Relaxed point defects in CdZn4Se4S (Imm2)

Each is one defect in a periodic cell, named by the atoms that it adds and removes. Nearby atoms may have rearranged, and its site needn't be the most stable one. Unless it was free, the lattice is the bulk crystal's, which may come from another functional.

Ag in place of one Cd atom (AgCd4S5Se20Zn20, charge -1), relaxed in r2SCAN:
50
Lattice="-8.0588 0 5.7223 2.0147 10.0553 2.8611 -4.0294 0 -11.4445" pbc="T T T"
Se -4.032 2.094 -9.897
Zn -6.015 2 -8.516
S -6.053 0.002 -7.289
Se -6.049 3.993 -7.041
Se -2.01 7.968 -7.034
Cd -8.104 0.001 -5.778
Cd -4.037 0.005 -5.76
Zn -4 8.064 -5.66
Zn -8.061 4.079 -5.62
Zn -4.032 4.093 -5.634
Se -8.06 2.103 -4.166
Se -4.039 2.118 -4.179
Se -8.064 6.069 -4.183
Se -4.032 6.069 -4.179
Zn -10.111 2.006 -2.794
Zn -6.049 1.986 -2.772
Zn -2.022 1.975 -2.77
Zn -6.053 5.981 -2.77
Zn -2.011 5.957 -2.772
Zn -10.077 6.013 -2.732
S -10.072 0.002 -1.57
S -2.022 0.006 -1.59
Se -10.07 3.992 -1.318
Se -6.04 3.99 -1.32
Se -2.002 3.984 -1.321
Se -6.048 7.948 -1.309
Se -2.016 7.936 -1.326
Cd -3.984 0.005 -0.038
Zn -8.059 4.072 0.097
Zn -4.015 4.074 0.092
Zn 0.004 4.056 0.136
Zn -8.091 8.057 0.071
Zn -4.027 8.069 0.072
Zn -0.009 8.091 0.095
S -4.029 10.05 1.303
Se -8.049 6.058 1.543
Se -4.025 6.068 1.532
Se 0.005 6.077 1.536
Se -8.059 2.108 1.552
Se -4.028 2.115 1.553
Cd -6.052 10.052 2.839
Zn -6.044 1.967 2.961
Zn -6.039 5.963 2.963
Zn -2.004 5.979 2.951
Se -6.046 3.981 4.407
Se -6.046 7.938 4.407
Se -2.012 7.942 4.408
Ag -8.071 0.01 5.657
Zn -4.027 8.087 5.81
S -4.037 10.051 7
